Relaxed structures from a DFT study of interstitial H in a stack of amorphous HfO2 between TaN(001) electrodes

They can include metastable forms and reference structures, such as a clean host or a free molecule. Learned potentials proposed many of the starting structures, and made any amorphous part.

A periodic cell (HHf57N65O114Ta65), relaxed in r2SCAN:
302
Lattice="11.2093 0 0 0 11.2093 0 0.0931 0.4669 27.5963" pbc="T T T"
Ta 7.053 1.597 0.039
Ta 8.605 4.003 0.004
N 10.975 4.52 0.023
N 8.42 6.269 0.05
Ta 8.229 8.521 0.044
Ta 4.705 3.126 0.142
Ta 6.353 5.615 0.07
Ta 10.52 6.931 0.061
N 5.789 8.03 0.134
Ta 1.002 9.307 0.08
Ta 9.776 10.888 0.079
N 0.713 0.244 0.192
Ta 2.983 0.707 0.156
N 9.306 1.937 0.207
Ta 0.348 2.361 0.22
Ta 1.963 4.79 0.153
Ta 3.549 7.52 0.199
N 3.284 9.743 0.245
Ta 5.381 10.404 0.181
N 7.591 10.633 0.174
Ta 1.58 7.195 2.019
Ta 2.328 2.912 2.119
N 8.884 4.207 2.089
Ta 3.961 5.473 2.074
N 7.939 8.323 2.057
Ta 4.976 1.132 2.185
Ta 6.721 3.675 2.164
N 6.187 5.837 2.186
Ta 8.393 6.246 2.249
N 10.605 6.718 2.238
Ta 10.124 8.899 2.205
N 9.656 11.207 2.227
N 2.703 0.786 2.27
Ta 9.158 2.124 2.321
N 0.189 2.325 2.334
N 4.516 3.313 2.31
N 1.202 9.246 2.303
N 5.543 10.165 2.26
Ta 0.581 0.086 2.402
N 7.132 1.459 2.419
N 1.837 5.065 2.409
N 3.688 7.668 2.41
Ta 5.848 7.997 2.441
Ta 3.349 9.87 2.443
Ta 7.677 10.463 2.377
Ta 10.949 4.541 2.458
N 4.17 5.325 4.305
Ta 7.956 8.468 4.288
Ta 2.834 0.551 4.412
N 4.928 1.138 4.416
Ta 0.142 2.578 4.433
N 6.728 3.806 4.365
Ta 8.936 4.133 4.378
Ta 6.236 5.998 4.387
Ta 10.506 6.62 4.424
N 1.505 7.206 4.37
Ta 5.342 10.195 4.444
Ta 9.834 10.926 4.425
N 9.253 1.862 4.518
N 2.364 2.868 4.471
Ta 1.032 9.43 4.505
N 0.686 0.447 4.582
Ta 4.634 3.252 4.638
Ta 2.049 5.1 4.6
N 8.381 6.294 4.586
Ta 3.758 7.471 4.574
N 10.132 8.761 4.576
N 7.562 10.636 4.63
Ta 7.066 1.588 4.678
N 11.098 4.638 4.732
N 5.822 8.128 4.726
N 3.208 9.597 4.656
N 8.004 8.391 6.353
N 2.928 0.823 6.573
N 0.133 2.327 6.623
N 8.767 4.266 6.594
Ta 3.999 5.565 6.617
N 6.246 5.79 6.62
N 0.968 9.158 6.62
Ta 5.06 1.262 6.698
Ta 9.181 2.092 6.698
N 4.408 3.42 6.739
Ta 6.716 3.603 6.661
N 1.853 4.861 6.676
N 10.622 6.703 6.652
Ta 1.623 7.042 6.679
N 3.687 7.786 6.733
N 5.354 10.245 6.679
N 9.734 11.045 6.664
Ta 0.79 0.189 6.779
N 7.224 1.28 6.803
Ta 3.097 9.892 6.795
Ta 2.248 2.784 6.922
Ta 5.927 8.029 6.883
Ta 10.898 4.514 6.981
Ta 8.385 6.406 6.988
Ta 10.016 8.831 6.975
Ta 7.59 10.36 7.02
Ta 2.769 0.742 8.82
Ta 4.69 3.212 8.811
Ta 1.971 5.169 8.797
N 4.12 5.452 8.831
N 1.595 7.239 8.822
Ta 0.98 9.312 8.802
N 4.938 1.018 8.895
Ta 7.005 1.704 8.876
N 9.262 1.949 8.861
Ta 0.216 2.51 8.865
N 6.783 3.813 8.856
Ta 9.009 4.112 8.938
Ta 6.251 5.967 8.861
Ta 10.548 6.803 8.912
Ta 3.926 7.632 8.861
Ta 5.445 10.031 8.89
Ta 9.803 11.029 8.859
N 0.642 0.336 8.999
N 3.195 9.748 9.006
N 2.46 2.956 9.137
N 7.575 10.694 9.169
N 11.129 4.706 9.255
N 8.437 6.257 9.259
Ta 7.992 8.45 9.252
N 10.091 8.903 9.327
N 5.941 8.01 9.643
O 6.819 1.433 10.885
O 2.01 5.186 10.917
O 1.119 9.272 10.855
O 3.028 0.774 10.954
O 0.299 2.55 10.997
O 9.156 4.138 10.994
O 6.367 5.732 11.013
O 3.683 7.709 10.966
O 5.092 10.16 11.021
O 9.698 11.198 11.032
O 4.623 3.116 11.081
O 10.469 6.824 11.076
Hf 7.731 10.785 11.306
Hf 2.428 3.016 11.353
Hf 3.017 9.774 11.405
Hf 8.383 5.968 11.489
Hf 10.466 8.986 11.55
Hf 11.144 4.692 11.637
Hf 5.763 7.67 11.712
Hf 5 1.048 11.787
Hf 2.796 6.408 12.44
Hf 10.825 1.325 12.539
Hf 5.36 4.237 12.809
O 4.73 6.184 12.805
O 11.24 10.551 12.806
O 6.415 11.219 12.843
O 7.512 7.285 12.867
O 2.497 8.377 12.942
O 1.798 1.893 13.048
O 3.19 4.292 13.041
O 7.324 4.263 13.146
O 9.658 5.475 13.132
O 3.427 10.763 13.205
O 8.94 1.693 13.274
O 0.992 5.757 13.297
O 8.631 9.98 13.307
O 4.958 2.238 13.492
O 10.829 3.333 13.453
O 10.602 8.163 13.498
O 5.347 8.616 13.599
Hf 1.558 3.788 14.105
Hf 8.926 3.709 14.159
Hf 7.618 0.469 14.328
Hf 7.286 8.42 14.494
Hf 3.578 8.914 14.535
Hf 2.386 0.688 14.649
O 0.179 0.927 14.642
Hf 10.802 6.492 14.621
Hf 10.496 9.918 14.591
O 5.318 4.352 15.034
O 1.696 9.95 15.034
O 3.059 7.008 15.05
O 7.013 2.055 15.349
O 2.79 2.689 15.401
O 6.586 10.144 15.374
O 4.232 0.457 15.544
O 9.397 5.304 15.61
O 9.103 11.302 15.647
Hf 4.877 2.432 15.661
O 9.03 8.676 15.707
O 0.816 5.045 15.751
O 6.699 7.077 15.784
O 9.418 2.765 16.072
O 0.55 7.688 16.063
Hf 10.855 1.236 16.53
Hf 6 5.475 16.552
Hf 2.217 6.251 16.698
O 3.623 9.382 16.681
O 10.932 10.298 16.653
O 1.7 0.792 16.934
Hf 1.476 9.416 17.021
Hf 5.429 10.607 17.012
O 4.134 5.721 17.202
O 5.718 1.429 17.306
O 7.042 3.864 17.301
Hf 10.153 4.473 17.315
Hf 7.785 1.845 17.374
O 0.389 3.004 17.374
Hf 8.993 9.793 17.433
H 10.958 7.915 17.573
O 7.365 10.936 17.749
O 4.112 3.099 17.947
O 2.233 7.724 18.011
O 9.568 0.696 18.052
Hf 2.116 2.421 18.192
O 10.684 8.497 18.334
O 5.604 8.883 18.276
O 8.768 5.559 18.442
O 11.209 5.893 18.51
O 2.239 4.728 18.591
O 9.236 3.118 18.672
O 6.168 5.795 18.75
O 8.195 8.331 18.71
O 4.303 11.068 18.733
Hf 3.695 8.966 18.946
O 1.837 9.997 19.006
Hf 4.215 5.043 19.237
Hf 4.954 1.636 19.335
O 6.94 2.252 19.328
Hf 7.465 4.263 19.378
Hf 9.617 7.055 19.477
O 0.804 1.614 19.584
O 4.179 7.116 19.617
Hf 6.412 7.714 19.737
Hf 10.017 1.532 19.892
O 3.109 2.212 20.101
Hf 1.262 5.642 20.168
O 10.439 10.724 20.278
O 5.436 3.926 20.59
Hf 0.861 9.642 20.666
O 8.411 0.69 20.773
O 7.974 6.629 20.782
O 1.675 7.642 20.872
O 0.743 3.927 21.004
O 3.183 5.34 21.049
O 4.192 9.229 20.978
O 7.067 9.255 21.023
O 5.552 0.828 21.098
O 8.368 3.568 21.093
O 10.593 5.982 21.064
O 10.262 8.501 21.096
Hf 1.584 2.013 21.537
O 5.605 6.873 21.527
Hf 8.882 10.128 21.644
Hf 7.183 1.862 21.842
O 10.654 2.03 21.814
O 1.723 11.021 21.812
Hf 3.559 7.397 21.871
Hf 10.072 4.165 22.052
Hf 5.599 10.234 22.168
Hf 4.586 4.246 22.563
Hf 7.203 6.893 22.74
O 2.891 3.078 22.801
Hf 10.444 7.296 22.788
O 7.198 11.253 22.906
O 9.134 5.76 23.162
O 8.7 8.447 23.164
O 9.873 11.038 23.163
O 5.852 2.588 23.26
O 6.479 5.055 23.336
O 2.637 8.697 23.303
O 8.689 2.68 23.409
O 3.9 6.017 23.385
O 4.256 11.143 23.429
O 5.911 8.538 23.458
O 0.799 6.375 23.619
O 1.211 1.363 23.674
O 11.164 3.766 23.653
O 11.209 8.881 23.872
Hf 2.351 10.75 23.866
Hf 10.389 1.683 24.052
Hf 7.39 3.763 24.717
Hf 2.275 2.925 24.845
Hf 9.562 9.756 24.821
Hf 5.264 1.215 24.905
O 4.247 3.761 24.86
Hf 1.506 7.888 25.016
Hf 11.081 5.039 25.282
O 3.081 1.15 25.361
Hf 4.198 5.762 25.422
O 7.13 1.886 25.491
O 6.123 6.545 25.542
Hf 5.833 8.595 25.508
O 9.838 0.481 25.596
O 9.118 4.433 25.567
O 2.018 5.144 25.56
O 10.753 6.995 25.638
O 3.713 7.821 25.597
O 7.836 8.995 25.622
O 1.664 9.89 25.569
O 0.374 2.832 25.748
O 5.513 10.577 25.684
N 6.655 4.136 26.689
N 10.346 9.381 26.722
N 5.031 1.647 26.921
N 1.596 7.51 27.316
N 2.62 3.224 27.372
N 4.228 5.776 27.514

A periodic cell (HHf57N65O114Ta65), relaxed in r2SCAN:
302
Lattice="11.2093 0 0 0 11.2093 0 0.0931 0.4669 27.5963" pbc="T T T"
Ta 7.056 1.598 0.04
Ta 8.607 4.006 0.005
N 10.978 4.523 0.026
Ta 8.23 8.523 0.046
Ta 4.708 3.126 0.144
Ta 6.354 5.62 0.072
N 8.422 6.272 0.053
Ta 10.524 6.934 0.064
N 5.79 8.03 0.132
Ta 1.006 9.311 0.082
Ta 9.777 10.89 0.081
N 0.716 0.247 0.194
Ta 2.987 0.71 0.153
N 9.307 1.941 0.209
Ta 0.349 2.362 0.221
Ta 1.966 4.793 0.157
Ta 3.559 7.52 0.202
N 3.287 9.745 0.247
Ta 5.382 10.403 0.18
N 7.592 10.634 0.177
Ta 1.58 7.197 2.021
Ta 2.327 2.913 2.122
N 8.885 4.208 2.088
Ta 3.963 5.475 2.077
N 7.938 8.324 2.06
Ta 4.977 1.131 2.189
Ta 6.723 3.676 2.165
N 6.189 5.838 2.19
N 10.608 6.719 2.241
Ta 10.127 8.9 2.209
N 9.658 11.21 2.229
N 2.705 0.788 2.269
Ta 9.157 2.126 2.323
N 0.187 2.325 2.335
N 4.516 3.313 2.311
Ta 8.396 6.249 2.252
N 1.205 9.247 2.306
N 5.546 10.165 2.259
Ta 0.583 0.085 2.4
N 7.133 1.458 2.42
N 1.837 5.068 2.408
N 3.686 7.67 2.414
Ta 5.847 7.998 2.439
Ta 3.351 9.872 2.444
Ta 7.681 10.464 2.379
Ta 10.949 4.542 2.458
N 4.168 5.322 4.309
Ta 7.958 8.467 4.291
Ta 2.831 0.547 4.411
N 4.925 1.132 4.43
Ta 0.142 2.579 4.432
N 6.73 3.808 4.365
Ta 8.934 4.133 4.38
Ta 6.235 5.998 4.389
Ta 10.506 6.62 4.427
N 1.504 7.206 4.372
Ta 5.345 10.189 4.442
Ta 9.832 10.923 4.426
N 9.251 1.861 4.52
N 2.364 2.866 4.472
Ta 1.035 9.43 4.51
N 0.683 0.448 4.579
Ta 4.639 3.25 4.636
Ta 2.047 5.098 4.594
N 8.379 6.295 4.588
Ta 3.756 7.469 4.576
N 10.134 8.759 4.582
N 7.562 10.635 4.631
Ta 7.062 1.588 4.676
N 11.096 4.639 4.731
N 5.821 8.126 4.723
N 3.213 9.597 4.658
N 8.002 8.389 6.357
N 2.924 0.818 6.573
N 0.131 2.324 6.62
N 8.762 4.268 6.591
Ta 3.996 5.564 6.617
N 6.245 5.789 6.626
N 0.967 9.153 6.623
Ta 5.055 1.259 6.717
Ta 9.178 2.091 6.699
N 4.405 3.419 6.733
Ta 6.713 3.603 6.658
N 1.852 4.855 6.666
N 10.619 6.699 6.654
Ta 1.62 7.037 6.678
N 3.683 7.784 6.736
N 5.354 10.243 6.686
N 9.731 11.042 6.665
Ta 0.787 0.184 6.775
N 7.221 1.275 6.797
Ta 3.097 9.889 6.799
Ta 2.248 2.779 6.918
Ta 5.925 8.029 6.882
Ta 10.893 4.51 6.978
Ta 8.383 6.405 6.994
Ta 10.014 8.826 6.977
Ta 7.59 10.358 7.025
Ta 2.773 0.731 8.822
Ta 4.686 3.204 8.807
Ta 1.968 5.156 8.786
N 4.114 5.448 8.829
N 1.591 7.228 8.821
Ta 0.98 9.301 8.803
N 4.942 1.008 8.925
Ta 7.008 1.7 8.87
N 9.264 1.941 8.862
Ta 0.216 2.501 8.857
N 6.774 3.812 8.852
Ta 9 4.102 8.929
Ta 6.24 5.973 8.864
Ta 10.54 6.8 8.914
Ta 3.926 7.632 8.863
Ta 5.443 10.02 8.902
Ta 9.806 11.02 8.858
N 0.646 0.326 8.993
N 3.193 9.74 9.008
N 2.457 2.944 9.133
N 7.576 10.691 9.175
N 11.121 4.697 9.252
N 8.423 6.249 9.264
Ta 7.987 8.447 9.262
N 10.089 8.898 9.336
N 5.934 8.005 9.671
O 6.84 1.444 10.883
O 2.005 5.157 10.897
O 1.119 9.257 10.857
O 3.024 0.764 10.964
O 0.296 2.53 10.991
O 9.14 4.128 10.983
O 6.334 5.729 11.03
O 3.671 7.703 10.965
O 5.065 10.141 11.037
O 9.72 11.19 11.032
O 4.62 3.119 11.066
O 10.463 6.816 11.081
Hf 7.754 10.797 11.308
Hf 2.426 2.991 11.351
Hf 3.005 9.759 11.438
Hf 8.352 5.955 11.483
Hf 11.134 4.662 11.606
Hf 10.469 8.973 11.553
Hf 5.017 1.048 11.748
Hf 5.751 7.686 11.744
Hf 2.785 6.388 12.394
Hf 10.836 1.311 12.542
Hf 5.353 4.25 12.787
O 4.706 6.196 12.83
O 11.247 10.535 12.814
O 6.413 11.214 12.823
O 7.507 7.296 12.881
O 3.183 4.281 13.028
O 2.481 8.332 12.96
O 1.793 1.876 13.056
O 7.317 4.275 13.125
O 9.64 5.452 13.102
O 8.94 1.678 13.249
O 3.378 10.726 13.236
O 0.988 5.726 13.255
O 8.635 9.996 13.32
O 4.97 2.235 13.463
O 10.816 3.328 13.453
O 10.599 8.159 13.525
O 5.317 8.606 13.649
Hf 1.555 3.771 14.101
Hf 8.89 3.658 14.156
Hf 7.603 0.474 14.325
Hf 10.769 6.419 14.515
Hf 7.27 8.428 14.519
O 0.175 0.918 14.647
Hf 3.524 8.87 14.594
Hf 10.457 9.936 14.597
Hf 2.374 0.653 14.66
O 5.302 4.361 15.017
O 1.675 9.912 15.089
O 2.931 7.028 15.168
O 7.06 2.131 15.286
O 2.788 2.67 15.399
O 6.587 10.174 15.364
O 4.231 0.462 15.538
Hf 4.879 2.426 15.609
O 9.381 5.298 15.574
O 0.786 5.069 15.734
O 9.002 8.727 15.735
O 9.075 11.371 15.672
O 6.688 7.078 15.797
O 9.453 2.781 16.06
O 0.397 7.686 16.132
Hf 10.855 1.258 16.537
Hf 5.99 5.467 16.543
O 10.911 10.329 16.615
O 3.631 9.412 16.719
Hf 2.181 6.202 16.829
H 11.025 7.673 16.922
O 1.697 0.748 16.963
Hf 5.449 10.622 17.014
Hf 1.435 9.506 17.134
O 5.754 1.458 17.248
O 4.124 5.707 17.22
Hf 7.814 1.86 17.342
O 0.446 3.021 17.336
O 7.109 3.911 17.27
Hf 10.199 4.502 17.269
Hf 9.036 9.816 17.493
O 7.382 10.956 17.767
O 4.131 3.102 17.969
O 2.22 7.773 18.012
O 9.595 0.724 18.08
Hf 2.137 2.398 18.207
O 5.64 8.887 18.27
O 8.876 5.611 18.429
O 0.116 5.956 18.428
O 10.766 8.718 18.478
O 9.286 3.158 18.623
O 2.274 4.716 18.622
O 6.196 5.79 18.743
O 8.218 8.319 18.676
O 4.374 11.092 18.739
Hf 3.734 8.976 18.934
O 1.937 10.088 19.035
Hf 5.003 1.667 19.326
O 6.979 2.306 19.276
Hf 7.565 4.317 19.336
Hf 4.256 5.038 19.263
Hf 9.741 7.181 19.414
O 0.778 1.664 19.583
O 4.188 7.115 19.603
Hf 6.455 7.713 19.729
Hf 9.977 1.602 19.925
O 3.119 2.168 20.1
Hf 1.295 5.656 20.184
O 10.433 10.815 20.368
O 5.448 3.904 20.618
Hf 0.812 9.647 20.587
O 8.375 0.709 20.767
O 8.011 6.638 20.755
O 1.686 7.659 20.879
O 8.462 3.529 21.04
O 0.767 3.944 21.018
O 10.623 6.014 21.023
O 4.224 9.232 20.974
O 7.086 9.262 21.018
O 5.575 0.86 21.1
O 3.206 5.349 21.063
O 10.246 8.535 21.113
Hf 1.591 1.984 21.532
O 5.626 6.87 21.507
Hf 8.881 10.168 21.667
O 10.669 2.05 21.836
O 1.705 10.994 21.797
Hf 7.196 1.897 21.862
Hf 3.582 7.416 21.87
Hf 10.115 4.196 22.047
Hf 5.611 10.254 22.152
Hf 4.59 4.249 22.575
Hf 7.235 6.893 22.703
O 2.895 3.071 22.793
Hf 10.461 7.317 22.775
O 7.204 11.271 22.915
O 9.163 5.771 23.141
O 8.71 8.451 23.175
O 9.869 11.059 23.191
O 5.854 2.594 23.282
O 6.508 5.059 23.323
O 2.656 8.689 23.315
O 8.687 2.695 23.409
O 3.923 6.032 23.387
O 5.917 8.544 23.443
O 4.255 11.142 23.419
O 0.804 6.381 23.617
O 1.215 1.355 23.673
O 11.181 3.774 23.661
Hf 2.348 10.732 23.843
O 11.218 8.888 23.879
Hf 10.395 1.698 24.061
Hf 7.39 3.768 24.722
Hf 2.276 2.922 24.831
Hf 9.57 9.76 24.829
Hf 5.267 1.208 24.905
O 4.241 3.774 24.857
Hf 1.514 7.89 25.019
Hf 11.087 5.047 25.285
O 3.088 1.158 25.36
Hf 4.197 5.769 25.423
O 7.133 1.888 25.498
O 6.123 6.544 25.55
Hf 5.842 8.592 25.487
O 9.846 0.489 25.609
O 9.121 4.443 25.566
O 2.02 5.157 25.565
O 10.761 7.001 25.643
O 3.72 7.826 25.604
O 7.84 9 25.627
O 1.672 9.89 25.567
O 0.379 2.832 25.749
O 5.513 10.573 25.686
N 6.655 4.139 26.695
N 10.351 9.384 26.728
N 5.035 1.648 26.92
N 1.602 7.515 27.322
N 2.622 3.228 27.381
N 4.229 5.774 27.518

A periodic cell (HHf57N65O114Ta65, net moment 0.9 μB), relaxed in r2SCAN:
302
Lattice="11.2093 0 0 0 11.2093 0 0.0931 0.4669 27.5963" pbc="T T T"
Ta 7.055 1.596 0.026
Ta 8.604 4.009 0
N 10.986 4.521 0.035
Ta 8.231 8.523 0.043
Ta 2.995 0.717 0.145
Ta 4.71 3.13 0.126
Ta 6.347 5.625 0.068
N 8.423 6.273 0.063
Ta 10.534 6.931 0.062
N 5.794 8.036 0.139
Ta 1.005 9.318 0.07
Ta 9.779 10.892 0.069
N 0.717 0.25 0.192
N 9.308 1.942 0.202
Ta 0.343 2.367 0.221
Ta 1.971 4.806 0.163
Ta 3.568 7.518 0.205
Ta 5.385 10.405 0.175
N 7.595 10.632 0.179
N 3.29 9.748 0.252
Ta 1.582 7.199 2.03
Ta 2.316 2.92 2.137
N 8.887 4.207 2.081
Ta 3.969 5.474 2.077
N 7.954 8.324 2.066
Ta 4.983 1.143 2.176
Ta 6.718 3.678 2.161
N 6.189 5.843 2.187
N 10.604 6.72 2.245
Ta 10.13 8.903 2.194
N 9.661 11.202 2.229
N 2.712 0.791 2.268
Ta 9.153 2.127 2.312
N 0.179 2.319 2.334
N 4.512 3.316 2.308
Ta 8.39 6.242 2.261
N 1.206 9.251 2.296
N 5.54 10.175 2.263
Ta 0.587 0.087 2.399
N 7.133 1.465 2.422
N 1.845 5.078 2.428
N 3.69 7.671 2.418
Ta 5.853 8.006 2.438
Ta 3.348 9.873 2.45
Ta 7.674 10.471 2.385
Ta 10.957 4.541 2.452
N 4.176 5.335 4.312
Ta 7.951 8.482 4.294
Ta 2.838 0.558 4.418
N 4.93 1.155 4.411
Ta 0.147 2.584 4.427
N 6.725 3.804 4.364
Ta 8.935 4.144 4.368
Ta 6.243 6.003 4.389
Ta 10.498 6.621 4.425
N 1.502 7.215 4.38
Ta 9.827 10.937 4.429
N 9.253 1.878 4.516
N 2.363 2.876 4.493
Ta 1.03 9.434 4.503
Ta 5.332 10.206 4.452
N 0.686 0.451 4.581
Ta 2.056 5.111 4.619
N 8.379 6.306 4.596
Ta 3.758 7.477 4.576
N 10.129 8.769 4.564
N 7.553 10.644 4.641
Ta 7.068 1.589 4.687
Ta 4.624 3.266 4.65
N 11.102 4.644 4.73
N 5.817 8.134 4.731
N 3.2 9.6 4.663
N 7.997 8.393 6.361
N 2.921 0.831 6.579
N 0.12 2.336 6.621
N 8.758 4.264 6.58
Ta 3.994 5.568 6.63
N 6.242 5.796 6.625
N 0.964 9.169 6.623
Ta 5.054 1.264 6.699
Ta 9.167 2.095 6.704
Ta 6.704 3.605 6.664
N 1.846 4.872 6.704
N 10.621 6.71 6.654
Ta 1.62 7.049 6.686
N 3.678 7.79 6.746
N 5.346 10.249 6.693
N 9.725 11.05 6.665
Ta 0.781 0.2 6.78
N 7.213 1.29 6.821
N 4.398 3.421 6.756
Ta 3.088 9.899 6.801
Ta 2.235 2.791 6.936
Ta 5.916 8.035 6.892
Ta 10.889 4.519 6.975
Ta 8.383 6.399 6.982
Ta 10.011 8.838 6.97
Ta 7.582 10.365 7.033
Ta 2.757 0.74 8.825
Ta 4.686 3.217 8.823
Ta 1.956 5.171 8.823
N 4.103 5.458 8.846
N 1.575 7.238 8.824
Ta 0.96 9.313 8.811
N 4.922 1.028 8.892
Ta 6.99 1.705 8.897
N 9.255 1.958 8.859
Ta 0.213 2.525 8.87
N 6.772 3.82 8.86
Ta 8.994 4.125 8.916
Ta 6.23 5.987 8.868
Ta 10.52 6.805 8.912
Ta 3.907 7.644 8.888
Ta 5.422 10.043 8.914
Ta 9.798 11.031 8.864
N 0.632 0.343 8.998
N 3.173 9.753 9.007
N 2.458 2.961 9.15
N 11.111 4.717 9.242
Ta 7.984 8.472 9.239
N 7.564 10.703 9.185
N 8.413 6.274 9.282
N 10.075 8.901 9.328
N 5.936 8.032 9.664
O 6.793 1.433 10.901
O 1.089 9.256 10.851
O 3.001 0.795 10.966
O 0.326 2.593 11.008
O 9.173 4.139 10.985
O 1.951 5.162 10.968
O 6.316 5.756 10.979
O 3.631 7.714 10.996
O 5.025 10.153 11.034
O 9.736 11.219 11.014
O 4.589 3.102 11.096
O 10.441 6.801 11.073
Hf 2.448 2.986 11.345
Hf 7.779 10.821 11.327
Hf 8.297 5.91 11.519
Hf 2.969 9.772 11.456
Hf 10.44 8.962 11.595
Hf 11.083 4.752 11.656
Hf 5.678 7.657 11.736
Hf 4.984 1.009 11.843
Hf 10.857 1.314 12.538
Hf 2.728 6.412 12.562
O 4.688 6.138 12.776
O 7.469 7.304 12.825
O 0.072 10.542 12.79
O 6.429 11.182 12.845
Hf 5.315 4.2 12.86
O 7.3 4.269 13.004
O 2.433 8.396 12.973
O 1.798 1.924 13.064
O 3.113 4.262 13.055
O 9.62 5.467 13.116
O 8.945 1.622 13.209
O 8.661 9.956 13.24
O 3.435 10.775 13.224
O 10.82 3.327 13.424
O 0.925 5.721 13.359
O 4.925 2.213 13.513
O 10.606 8.141 13.501
O 5.31 8.592 13.613
Hf 8.87 3.656 14.092
Hf 1.514 3.785 14.175
Hf 7.642 0.454 14.335
Hf 7.306 8.425 14.476
O 0.197 0.947 14.627
Hf 3.54 8.854 14.586
Hf 10.555 9.918 14.581
Hf 2.409 0.691 14.705
Hf 10.612 6.522 14.803
O 3.121 6.862 14.923
O 5.364 4.337 15.015
O 1.73 9.985 15.091
O 7.03 2.061 15.311
O 6.609 10.128 15.34
O 2.799 2.76 15.416
O 9.111 5.117 15.479
O 4.241 0.482 15.603
O 9.12 8.604 15.64
O 9.132 11.244 15.608
Hf 4.895 2.437 15.752
O 0.718 5.014 15.778
O 6.722 7.101 15.766
O 0.807 7.675 15.911
O 9.429 2.704 16.033
Hf 10.877 1.263 16.532
Hf 6.058 5.476 16.533
O 10.973 10.307 16.611
Hf 2.227 6.219 16.66
H 10.232 6.504 16.696
O 3.656 9.272 16.673
O 1.718 0.903 16.905
Hf 5.5 10.56 17.019
Hf 1.375 9.249 17.083
Hf 10.143 4.591 17.223
O 4.183 5.71 17.165
O 5.798 1.382 17.31
O 7.013 3.827 17.306
Hf 7.843 1.834 17.374
O 0.352 3.044 17.398
Hf 9.109 9.743 17.446
O 7.445 10.885 17.713
O 4.141 3.038 17.868
O 9.62 0.675 18.055
O 2.279 7.605 18.052
Hf 2.099 2.478 18.185
O 5.671 8.854 18.262
O 8.821 5.559 18.485
O 10.828 8.712 18.505
O 9.206 3.102 18.624
O 2.309 4.702 18.573
O 0.09 5.857 18.577
O 8.258 8.281 18.632
O 6.222 5.795 18.723
O 4.375 11.021 18.716
Hf 3.741 8.927 18.902
O 1.95 9.99 18.951
Hf 4.267 5.061 19.213
Hf 4.963 1.609 19.299
O 6.944 2.235 19.357
Hf 7.518 4.258 19.357
Hf 9.778 7.13 19.382
O 0.808 1.607 19.579
O 4.244 7.098 19.612
Hf 6.496 7.698 19.723
Hf 10.014 1.576 19.886
O 3.13 2.206 20.07
Hf 1.31 5.635 20.171
O 10.431 10.793 20.349
Hf 0.807 9.611 20.501
O 5.473 3.937 20.589
O 8.411 0.712 20.774
O 8.048 6.678 20.788
O 1.705 7.64 20.878
O 0.787 3.911 21.003
O 3.246 5.335 21.042
O 4.223 9.213 20.963
O 7.093 9.279 20.994
O 5.529 0.835 21.092
O 8.427 3.562 21.075
O 10.651 5.998 21.069
O 10.258 8.515 21.1
Hf 1.603 1.966 21.507
O 5.651 6.865 21.519
Hf 8.894 10.154 21.644
Hf 7.166 1.883 21.791
O 10.674 2.038 21.816
Hf 3.594 7.403 21.849
O 1.702 10.956 21.762
Hf 10.125 4.178 22.032
Hf 5.609 10.24 22.137
Hf 4.609 4.256 22.522
Hf 7.258 6.886 22.706
O 2.926 3.065 22.786
Hf 10.466 7.305 22.764
O 7.188 11.276 22.889
O 9.18 5.756 23.169
O 8.722 8.448 23.175
O 9.867 11.046 23.186
O 5.858 2.598 23.26
O 6.502 5.056 23.336
O 2.664 8.663 23.321
O 8.707 2.688 23.413
O 3.921 6.014 23.382
O 5.931 8.545 23.445
O 4.245 11.128 23.421
O 1.228 1.344 23.648
O 11.206 3.761 23.649
O 0.805 6.37 23.636
Hf 2.336 10.699 23.805
O 11.228 8.877 23.884
Hf 10.401 1.681 24.035
Hf 7.407 3.751 24.693
Hf 2.278 2.92 24.799
Hf 9.576 9.749 24.813
Hf 5.25 1.219 24.881
O 4.245 3.744 24.912
Hf 1.523 7.875 25.011
Hf 11.089 5.042 25.262
O 3.083 1.169 25.369
Hf 4.215 5.756 25.402
O 7.122 1.884 25.492
Hf 5.84 8.602 25.471
O 9.857 0.482 25.603
O 9.127 4.439 25.572
O 2.028 5.163 25.578
O 6.126 6.554 25.56
O 3.729 7.817 25.612
O 7.843 8.999 25.629
O 1.675 9.882 25.564
O 10.767 6.994 25.658
O 5.514 10.581 25.687
O 0.395 2.838 25.751
N 6.666 4.143 26.682
N 10.348 9.381 26.725
N 5.04 1.642 26.915
N 1.607 7.52 27.336
N 2.619 3.236 27.42
N 4.229 5.77 27.508
